Relaxed crystal structures

Ni6MnO8 (Cmmm), relaxed in r2SCAN+U:
{"group": "Cmmm", "cell": {"a": 8.274, "b": 5.858, "c": 5.967}, "sites": [["Mn", "2a", 0, 0, 0], ["Ni", "2b", 0.5, 0, 0], ["Ni", "2d", 0, 0, 0.5], ["Ni", "8m", 0.25, 0.25, 0.2625], ["O", "8n", 0, 0.2314, 0.2227], ["O", "4g", 0.2371, 0, 0], ["O", "4h", 0.2379, 0, 0.5]]}
